Relaxed surfaces of InPd8B (P3m1)

Miller indices refer to the conventional cell with roughly a = 5.7 Å, c = 20.8 Å. A slab's termination, or an adsorbate's site, needn't be the most stable one. Unless it was free, the lattice is the bulk crystal's, which may come from another functional.

A (0001) slab (4 B, 4 In and 32 Pd atoms), relaxed in RPBE with the first 22 atoms held:
40
Lattice="5.8016 0 0 -2.9008 5.0244 0 0 0 33.2725" pbc="T T F"
In 2.901 1.675 5.883
Pd 0 1.637 5.972
Pd -1.483 4.206 5.972
Pd 1.483 4.206 5.972
B 0 3.35 7.162
In 0 0 8.424
Pd 2.901 0.025 8.381
Pd 1.472 2.499 8.381
Pd 4.329 2.499 8.381
Pd 1.467 0.847 10.693
Pd 4.335 0.847 10.693
Pd 0 3.35 10.709
Pd 2.901 3.33 10.693
Pd 0 1.635 12.982
Pd 2.901 1.675 13.007
Pd -1.485 4.207 12.982
Pd 1.485 4.207 12.982
B 0 3.35 14.149
Pd 0 0 15.337
Pd 2.901 0.032 15.355
Pd 1.478 2.496 15.355
Pd 4.324 2.496 15.355
Pd 1.477 0.853 17.655
Pd 4.324 0.853 17.655
Pd 0 3.35 17.655
Pd 2.901 3.318 17.655
B 0 0 18.821
Pd 0 1.71 20.043
Pd 2.901 1.675 20.004
Pd -1.42 4.169 20.043
Pd 1.42 4.169 20.043
In 0 0 22.369
Pd -1.434 2.522 22.373
Pd 1.434 2.522 22.373
Pd 0 5.005 22.373
B 2.901 1.675 23.616
Pd 1.42 0.82 24.805
Pd 4.382 0.82 24.805
Pd 2.901 3.385 24.805
In 0 3.35 24.882

A (0001) slab with C added as an adsorbate (12 B, 1 C, 12 In and 96 Pd atoms), relaxed in RPBE with the first 66 atoms held:
121
Lattice="0 10.0487 0 -8.7025 5.0244 0 0 0 33.2725" pbc="T T F"
In -2.901 1.675 5.883
In -5.802 6.699 5.883
In 0 6.699 5.883
Pd 0 1.637 5.972
Pd -7.285 4.206 5.972
Pd -4.318 4.206 5.972
Pd -1.483 4.206 5.972
Pd -2.901 6.661 5.972
Pd -7.219 9.23 5.972
Pd -4.384 9.23 5.972
Pd -1.418 9.23 5.972
Pd -5.802 11.686 5.972
B -5.802 3.35 7.162
B 0 3.35 7.162
B -2.901 8.374 7.162
In 0 0 8.424
Pd -4.329 2.499 8.381
Pd -1.472 2.499 8.381
Pd -5.802 5.05 8.381
In -2.901 5.024 8.424
Pd 0 5.05 8.381
Pd -7.23 7.524 8.381
Pd -4.373 7.524 8.381
Pd -1.428 7.524 8.381
In -5.802 10.049 8.424
Pd -2.901 10.074 8.381
Pd -7.274 12.548 8.381
Pd -1.467 0.847 10.693
Pd -5.802 3.35 10.709
Pd -2.901 3.33 10.693
Pd 0 3.35 10.709
Pd -7.235 5.871 10.693
Pd -4.368 5.871 10.693
Pd -1.434 5.871 10.693
Pd -5.802 8.355 10.693
Pd -2.901 8.374 10.709
Pd 0 8.355 10.693
Pd -7.269 10.896 10.693
Pd -4.335 10.896 10.693
Pd 0 1.635 12.982
Pd -2.901 1.675 13.007
Pd -7.286 4.207 12.982
Pd -4.317 4.207 12.982
Pd -1.485 4.207 12.982
Pd -5.802 6.699 13.007
Pd -2.901 6.66 12.982
Pd 0 6.699 13.007
Pd -7.218 9.231 12.982
Pd -4.385 9.231 12.982
Pd -1.416 9.231 12.982
Pd -5.802 11.684 12.982
B -5.802 3.35 14.149
B 0 3.35 14.149
B -2.901 8.374 14.149
Pd 0 0 15.337
Pd -2.901 5.024 15.337
Pd -5.802 10.049 15.337
Pd -4.324 2.496 15.355
Pd -1.478 2.496 15.355
Pd -5.802 5.056 15.355
Pd 0 5.056 15.355
Pd -7.225 7.521 15.355
Pd -4.379 7.521 15.355
Pd -1.423 7.521 15.355
Pd -2.901 10.08 15.355
Pd -7.28 12.545 15.355
Pd -1.476 0.852 17.659
Pd -5.801 3.349 17.661
Pd -2.904 3.318 17.662
Pd 0 3.351 17.661
Pd -7.226 5.877 17.659
Pd -4.377 5.88 17.662
Pd -1.422 5.875 17.662
Pd -5.799 8.342 17.662
Pd 0 8.344 17.659
Pd -2.902 8.373 17.661
Pd -7.281 10.899 17.662
Pd -4.325 10.904 17.662
B 0 0 18.834
B -2.901 5.024 18.831
B -5.802 10.049 18.831
Pd -2.901 1.675 20.015
Pd 0 1.717 20.047
Pd -7.215 4.166 20.047
Pd -5.802 6.699 20.015
Pd 0 6.699 20.015
Pd -1.487 9.19 20.047
Pd -4.389 4.187 20.056
Pd -1.431 4.154 20.056
Pd -2.882 6.732 20.056
Pd -7.271 9.178 20.056
Pd -4.313 9.211 20.056
Pd -5.82 11.757 20.056
In 0 0 22.311
Pd -4.398 2.539 22.345
Pd 0 4.97 22.345
Pd -4.304 7.564 22.345
Pd -1.435 2.487 22.424
Pd -5.831 5.024 22.424
In -2.901 5.024 22.383
Pd -7.267 7.511 22.424
Pd -1.436 7.563 22.424
In -5.802 10.049 22.383
Pd -2.871 10.048 22.424
Pd -7.266 12.587 22.424
B -2.995 1.729 23.599
B 0 6.59 23.599
B -5.707 6.754 23.599
Pd -2.87 3.373 24.845
Pd -4.346 5.823 24.845
Pd -1.487 5.877 24.845
Pd -5.833 8.398 24.845
Pd -4.356 10.847 24.845
Pd -7.216 10.901 24.845
In -5.72 3.302 24.895
In 0 3.444 24.895
In -2.983 8.327 24.895
Pd -1.427 0.824 24.996
Pd -7.276 5.848 24.996
Pd 0 8.401 24.996
C 0 0 25.975

A (0001) slab with C added as an adsorbate (12 B, 1 C, 12 In and 96 Pd atoms), relaxed in RPBE with the first 66 atoms held:
121
Lattice="0 10.0487 0 -8.7025 5.0244 0 0 0 33.2725" pbc="T T F"
In -5.802 3.35 5.886
In 0 3.35 5.886
In -2.901 8.374 5.886
Pd -1.419 0.819 5.963
Pd -2.901 3.386 5.963
Pd -7.284 5.844 5.963
Pd -4.32 5.844 5.963
Pd -1.482 5.844 5.963
Pd -5.802 8.41 5.963
Pd 0 8.41 5.963
Pd -7.22 10.868 5.963
Pd -4.383 10.868 5.963
B -2.901 1.675 7.151
B -5.802 6.699 7.151
B 0 6.699 7.151
In 0 0 8.401
Pd -4.368 2.522 8.393
Pd -1.433 2.522 8.393
Pd -5.802 5.005 8.393
In -2.901 5.024 8.401
Pd 0 5.005 8.393
Pd -7.269 7.546 8.393
Pd -4.334 7.546 8.393
Pd -1.468 7.546 8.393
In -5.802 10.049 8.401
Pd -2.901 10.029 8.393
Pd -7.235 12.571 8.393
Pd 0 1.716 10.728
Pd -7.216 4.166 10.728
Pd -4.387 4.166 10.728
Pd -1.415 4.166 10.728
Pd -2.901 6.74 10.728
Pd -7.288 9.191 10.728
Pd -4.315 9.191 10.728
Pd -1.486 9.191 10.728
Pd -5.802 11.765 10.728
Pd -2.901 1.675 10.757
Pd -5.802 6.699 10.757
Pd 0 6.699 10.757
B 0 0 11.947
B -2.901 5.024 11.947
B -5.802 10.049 11.947
Pd -1.476 0.852 13.112
Pd -5.802 3.35 13.123
Pd -2.901 3.32 13.112
Pd 0 3.35 13.123
Pd -7.226 5.877 13.112
Pd -4.377 5.877 13.112
Pd -1.425 5.877 13.112
Pd -5.802 8.344 13.112
Pd 0 8.344 13.112
Pd -2.901 8.374 13.123
Pd -7.278 10.901 13.112
Pd -4.326 10.901 13.112
Pd 0 0 15.436
Pd -4.324 2.496 15.417
Pd -1.478 2.496 15.417
Pd -2.901 5.024 15.436
Pd -5.802 5.056 15.417
Pd 0 5.056 15.417
Pd -7.225 7.521 15.417
Pd -4.379 7.521 15.417
Pd -1.423 7.521 15.417
Pd -5.802 10.049 15.436
Pd -2.901 10.08 15.417
Pd -7.28 12.545 15.417
B -5.802 3.35 16.624
B 0 3.349 16.624
B -2.9 8.374 16.624
Pd 0 1.636 17.794
Pd -2.9 1.674 17.773
Pd -7.286 4.207 17.794
Pd -4.313 4.201 17.795
Pd -1.482 4.213 17.795
Pd -5.802 6.699 17.773
Pd -2.908 6.659 17.795
Pd 0 6.7 17.773
Pd -7.22 9.237 17.795
Pd -4.39 9.226 17.795
Pd -1.416 9.231 17.794
Pd -5.795 11.683 17.795
Pd -1.469 0.848 20.08
Pd -5.8 3.349 20.068
Pd -2.882 3.338 20.083
Pd 0 3.352 20.068
Pd -7.233 5.873 20.08
Pd -4.371 5.851 20.083
Pd -1.45 5.884 20.083
Pd -5.82 8.362 20.083
Pd -2.903 8.373 20.068
Pd 0 8.352 20.08
Pd -7.253 10.908 20.083
Pd -4.332 10.876 20.083
In 0 0 22.294
Pd -4.291 2.477 22.355
Pd -1.439 2.482 22.433
Pd -5.833 5.029 22.433
In -2.901 5.024 22.362
Pd 0 5.094 22.355
Pd -7.264 7.507 22.433
Pd -4.411 7.502 22.355
Pd -1.43 7.561 22.433
In -5.802 10.049 22.362
Pd -2.869 10.054 22.433
Pd -7.272 12.586 22.433
B -5.701 3.292 23.576
B 0 3.466 23.576
B -3.001 8.316 23.576
Pd -4.347 4.232 24.831
Pd -1.492 4.168 24.831
Pd -2.863 6.673 24.831
Pd -7.211 9.192 24.831
Pd -4.355 9.257 24.831
Pd -5.839 11.697 24.831
In -2.996 1.73 24.905
In 0 6.589 24.905
In -5.706 6.754 24.905
Pd 0 1.642 24.971
Pd -7.28 4.203 24.971
Pd -1.422 9.228 24.971
C 0 0 25.958

A (0001) slab with C added as an adsorbate (12 B, 1 C, 12 In and 96 Pd atoms), relaxed in RPBE with the first 66 atoms held:
121
Lattice="0 10.0487 0 -8.7025 5.0244 0 0 0 33.2725" pbc="T T F"
In -2.901 1.675 5.883
In -5.802 6.699 5.883
In 0 6.699 5.883
Pd 0 1.637 5.972
Pd -7.285 4.206 5.972
Pd -4.318 4.206 5.972
Pd -1.483 4.206 5.972
Pd -2.901 6.661 5.972
Pd -7.219 9.23 5.972
Pd -4.384 9.23 5.972
Pd -1.418 9.23 5.972
Pd -5.802 11.686 5.972
B -5.802 3.35 7.162
B 0 3.35 7.162
B -2.901 8.374 7.162
In 0 0 8.424
Pd -4.329 2.499 8.381
Pd -1.472 2.499 8.381
Pd -5.802 5.05 8.381
In -2.901 5.024 8.424
Pd 0 5.05 8.381
Pd -7.23 7.524 8.381
Pd -4.373 7.524 8.381
Pd -1.428 7.524 8.381
In -5.802 10.049 8.424
Pd -2.901 10.074 8.381
Pd -7.274 12.548 8.381
Pd -1.467 0.847 10.693
Pd -5.802 3.35 10.709
Pd -2.901 3.33 10.693
Pd 0 3.35 10.709
Pd -7.235 5.871 10.693
Pd -4.368 5.871 10.693
Pd -1.434 5.871 10.693
Pd -5.802 8.355 10.693
Pd -2.901 8.374 10.709
Pd 0 8.355 10.693
Pd -7.269 10.896 10.693
Pd -4.335 10.896 10.693
Pd 0 1.635 12.982
Pd -2.901 1.675 13.007
Pd -7.286 4.207 12.982
Pd -4.317 4.207 12.982
Pd -1.485 4.207 12.982
Pd -5.802 6.699 13.007
Pd -2.901 6.66 12.982
Pd 0 6.699 13.007
Pd -7.218 9.231 12.982
Pd -4.385 9.231 12.982
Pd -1.416 9.231 12.982
Pd -5.802 11.684 12.982
B -5.802 3.35 14.149
B 0 3.35 14.149
B -2.901 8.374 14.149
Pd 0 0 15.337
Pd -2.901 5.024 15.337
Pd -5.802 10.049 15.337
Pd -4.324 2.496 15.355
Pd -1.478 2.496 15.355
Pd -5.802 5.056 15.355
Pd 0 5.056 15.355
Pd -7.225 7.521 15.355
Pd -4.379 7.521 15.355
Pd -1.423 7.521 15.355
Pd -2.901 10.08 15.355
Pd -7.28 12.545 15.355
Pd -1.486 0.858 17.658
Pd -2.91 3.324 17.66
Pd -5.804 3.351 17.663
Pd -0.007 3.355 17.659
Pd -7.228 5.879 17.652
Pd -4.385 5.883 17.659
Pd -1.43 5.881 17.664
Pd -5.808 8.347 17.664
Pd -0.003 8.345 17.652
Pd -2.909 8.378 17.659
Pd -7.287 10.905 17.659
Pd -4.334 10.906 17.66
B -0.003 0.002 18.819
B -2.917 5.028 18.832
B -5.812 10.061 18.832
Pd -2.918 1.684 20.007
Pd -0.003 1.721 20.029
Pd -7.228 4.173 20.04
Pd -1.432 4.174 20.043
Pd -5.811 6.698 20.014
Pd -2.906 6.739 20.048
Pd -0.004 6.708 20.014
Pd -7.289 9.195 20.048
Pd -4.33 9.202 20.043
Pd -1.492 9.191 20.029
Pd -4.396 4.18 20.064
Pd -5.818 11.766 20.064
In -0.012 0.007 22.326
Pd -4.383 2.531 22.396
Pd -1.428 2.518 22.359
Pd -5.839 5.01 22.417
In -2.923 5.027 22.376
Pd -0.007 4.997 22.369
Pd -7.272 7.541 22.389
Pd -4.331 7.556 22.369
Pd -1.464 7.552 22.389
Pd -2.895 10.027 22.359
In -5.815 10.067 22.376
Pd -7.258 12.601 22.417
B -2.905 1.677 23.596
B -5.766 6.718 23.611
B -8.701 11.683 23.611
Pd -1.444 0.834 24.792
Pd -2.835 3.394 24.794
Pd -4.353 5.819 24.825
Pd -1.505 5.88 24.816
Pd -5.845 8.413 24.816
Pd -4.356 10.807 24.794
Pd -7.217 10.909 24.825
In -0.01 3.418 24.901
Pd -7.332 5.901 24.858
In -2.966 8.349 24.901
Pd -0.074 8.423 24.858
In -5.558 3.209 25.194
C -7.426 4.287 25.896

A (0001) slab with CH3 added as an adsorbate (12 B, 1 C, 3 H, 12 In and 96 Pd atoms), relaxed in RPBE with the first 66 atoms held:
124
Lattice="0 10.0487 0 -8.7025 5.0244 0 0 0 33.2725" pbc="T T F"
In -5.802 3.35 5.886
In 0 3.35 5.886
In -2.901 8.374 5.886
Pd -1.419 0.819 5.963
Pd -2.901 3.386 5.963
Pd -7.284 5.844 5.963
Pd -4.32 5.844 5.963
Pd -1.482 5.844 5.963
Pd -5.802 8.41 5.963
Pd 0 8.41 5.963
Pd -7.22 10.868 5.963
Pd -4.383 10.868 5.963
B -2.901 1.675 7.151
B -5.802 6.699 7.151
B 0 6.699 7.151
In 0 0 8.401
Pd -4.368 2.522 8.393
Pd -1.433 2.522 8.393
Pd -5.802 5.005 8.393
In -2.901 5.024 8.401
Pd 0 5.005 8.393
Pd -7.269 7.546 8.393
Pd -4.334 7.546 8.393
Pd -1.468 7.546 8.393
In -5.802 10.049 8.401
Pd -2.901 10.029 8.393
Pd -7.235 12.571 8.393
Pd 0 1.716 10.728
Pd -7.216 4.166 10.728
Pd -4.387 4.166 10.728
Pd -1.415 4.166 10.728
Pd -2.901 6.74 10.728
Pd -7.288 9.191 10.728
Pd -4.315 9.191 10.728
Pd -1.486 9.191 10.728
Pd -5.802 11.765 10.728
Pd -2.901 1.675 10.757
Pd -5.802 6.699 10.757
Pd 0 6.699 10.757
B 0 0 11.947
B -2.901 5.024 11.947
B -5.802 10.049 11.947
Pd -1.476 0.852 13.112
Pd -5.802 3.35 13.123
Pd -2.901 3.32 13.112
Pd 0 3.35 13.123
Pd -7.226 5.877 13.112
Pd -4.377 5.877 13.112
Pd -1.425 5.877 13.112
Pd -5.802 8.344 13.112
Pd 0 8.344 13.112
Pd -2.901 8.374 13.123
Pd -7.278 10.901 13.112
Pd -4.326 10.901 13.112
Pd 0 0 15.436
Pd -4.324 2.496 15.417
Pd -1.478 2.496 15.417
Pd -2.901 5.024 15.436
Pd -5.802 5.056 15.417
Pd 0 5.056 15.417
Pd -7.225 7.521 15.417
Pd -4.379 7.521 15.417
Pd -1.423 7.521 15.417
Pd -5.802 10.049 15.436
Pd -2.901 10.08 15.417
Pd -7.28 12.545 15.417
B -8.701 8.373 16.622
B -2.901 8.376 16.622
B -5.803 13.397 16.622
Pd -0.001 1.634 17.796
Pd -7.286 4.208 17.796
Pd -4.318 4.206 17.79
Pd -1.484 4.206 17.79
Pd -5.805 6.701 17.778
Pd -2.901 6.661 17.79
Pd -7.218 9.233 17.796
Pd -4.387 9.23 17.796
Pd -1.415 9.23 17.796
Pd -8.699 11.725 17.778
Pd -5.8 11.683 17.796
Pd -2.901 11.72 17.778
Pd -1.461 0.845 20.092
Pd -2.901 3.334 20.076
Pd -5.799 3.351 20.062
Pd -0.002 3.351 20.062
Pd -7.24 5.867 20.092
Pd -4.364 5.869 20.076
Pd -1.437 5.869 20.076
Pd -5.8 8.361 20.092
Pd -2.901 8.371 20.062
Pd -0.002 8.361 20.092
Pd -7.264 10.891 20.092
Pd -4.341 10.894 20.092
In -2.901 5.024 22.343
In 0 0 22.368
Pd -4.325 2.51 22.406
Pd -1.477 2.51 22.406
Pd -5.791 5.049 22.406
Pd -0.011 5.049 22.406
Pd -7.246 7.533 22.397
Pd -4.367 7.515 22.406
Pd -1.435 7.515 22.406
In -5.802 10.049 22.368
Pd -2.901 10.056 22.397
Pd -7.258 12.557 22.397
B -5.794 3.354 23.64
B -0.008 3.354 23.64
B -2.901 8.365 23.64
Pd -0.021 1.635 24.817
Pd -7.276 4.225 24.817
Pd -4.301 4.216 24.835
Pd -1.501 4.216 24.835
Pd -2.901 6.641 24.835
In -5.841 6.722 24.847
Pd -7.228 9.249 24.817
Pd -4.396 9.213 24.817
Pd -1.406 9.213 24.817
In -8.663 11.746 24.847
Pd -5.781 11.684 24.817
In -2.901 11.678 24.847
C -2.901 5.024 26.715
H -3.787 4.513 27.129
H -2.015 4.513 27.129
H -2.901 6.047 27.129

A (0001) slab with CH3 added as an adsorbate (12 B, 1 C, 3 H, 12 In and 96 Pd atoms), relaxed in RPBE with the first 66 atoms held:
124
Lattice="0 10.0487 0 -8.7025 5.0244 0 0 0 33.2725" pbc="T T F"
In -2.901 1.675 5.883
In -5.802 6.699 5.883
In 0 6.699 5.883
Pd 0 1.637 5.972
Pd -7.285 4.206 5.972
Pd -4.318 4.206 5.972
Pd -1.483 4.206 5.972
Pd -2.901 6.661 5.972
Pd -7.219 9.23 5.972
Pd -4.384 9.23 5.972
Pd -1.418 9.23 5.972
Pd -5.802 11.686 5.972
B -5.802 3.35 7.162
B 0 3.35 7.162
B -2.901 8.374 7.162
In 0 0 8.424
Pd -4.329 2.499 8.381
Pd -1.472 2.499 8.381
Pd -5.802 5.05 8.381
In -2.901 5.024 8.424
Pd 0 5.05 8.381
Pd -7.23 7.524 8.381
Pd -4.373 7.524 8.381
Pd -1.428 7.524 8.381
In -5.802 10.049 8.424
Pd -2.901 10.074 8.381
Pd -7.274 12.548 8.381
Pd -1.467 0.847 10.693
Pd -5.802 3.35 10.709
Pd -2.901 3.33 10.693
Pd 0 3.35 10.709
Pd -7.235 5.871 10.693
Pd -4.368 5.871 10.693
Pd -1.434 5.871 10.693
Pd -5.802 8.355 10.693
Pd -2.901 8.374 10.709
Pd 0 8.355 10.693
Pd -7.269 10.896 10.693
Pd -4.335 10.896 10.693
Pd 0 1.635 12.982
Pd -2.901 1.675 13.007
Pd -7.286 4.207 12.982
Pd -4.317 4.207 12.982
Pd -1.485 4.207 12.982
Pd -5.802 6.699 13.007
Pd -2.901 6.66 12.982
Pd 0 6.699 13.007
Pd -7.218 9.231 12.982
Pd -4.385 9.231 12.982
Pd -1.416 9.231 12.982
Pd -5.802 11.684 12.982
B -5.802 3.35 14.149
B 0 3.35 14.149
B -2.901 8.374 14.149
Pd 0 0 15.337
Pd -2.901 5.024 15.337
Pd -5.802 10.049 15.337
Pd -4.324 2.496 15.355
Pd -1.478 2.496 15.355
Pd -5.802 5.056 15.355
Pd 0 5.056 15.355
Pd -7.225 7.521 15.355
Pd -4.379 7.521 15.355
Pd -1.423 7.521 15.355
Pd -2.901 10.08 15.355
Pd -7.28 12.545 15.355
Pd -1.477 0.852 17.661
Pd -2.902 3.322 17.661
Pd -0.003 3.349 17.658
Pd -5.802 3.353 17.658
Pd -7.228 5.877 17.661
Pd -4.377 5.877 17.661
Pd -1.426 5.877 17.661
Pd -5.803 8.343 17.654
Pd -0.001 8.346 17.661
Pd -2.899 8.373 17.658
Pd -7.281 10.903 17.654
Pd -4.324 10.903 17.654
B -0.001 0.001 18.834
B -2.902 5.026 18.834
B -5.803 10.05 18.822
Pd -2.903 1.675 20
Pd -5.803 6.702 20
Pd 0 6.7 19.999
Pd -7.287 9.193 20.033
Pd -4.32 9.193 20.034
Pd -5.803 11.764 20.033
Pd -0.001 1.713 20.052
Pd -7.222 4.17 20.052
Pd -4.384 4.17 20.052
Pd -1.42 4.17 20.053
Pd -2.903 6.737 20.052
Pd -1.484 9.195 20.052
In -5.804 10.051 22.339
In -0.001 0.003 22.372
Pd -1.449 2.514 22.376
Pd -5.802 5.024 22.375
In -2.903 5.025 22.372
Pd -1.455 7.54 22.374
Pd -7.264 7.559 22.381
Pd -4.342 7.559 22.382
Pd -8.693 10.031 22.381
Pd -2.916 10.031 22.382
Pd -7.231 12.563 22.381
Pd -4.375 12.562 22.382
B -5.802 6.711 23.635
B -8.698 11.722 23.632
B -2.911 11.719 23.635
In -0.044 3.327 24.831
In -5.804 3.401 24.831
Pd -2.926 3.39 24.808
Pd -1.474 5.826 24.808
Pd -7.299 5.865 24.807
Pd -4.308 5.865 24.809
Pd -5.801 8.434 24.819
In -2.862 8.352 24.831
Pd -1.431 10.848 24.809
Pd -7.203 10.859 24.813
Pd -4.404 10.858 24.819
Pd -8.683 13.438 24.808
C -5.798 10.055 26.7
H -5.799 9.035 27.12
H -6.686 10.567 27.104
H -4.916 10.568 27.12
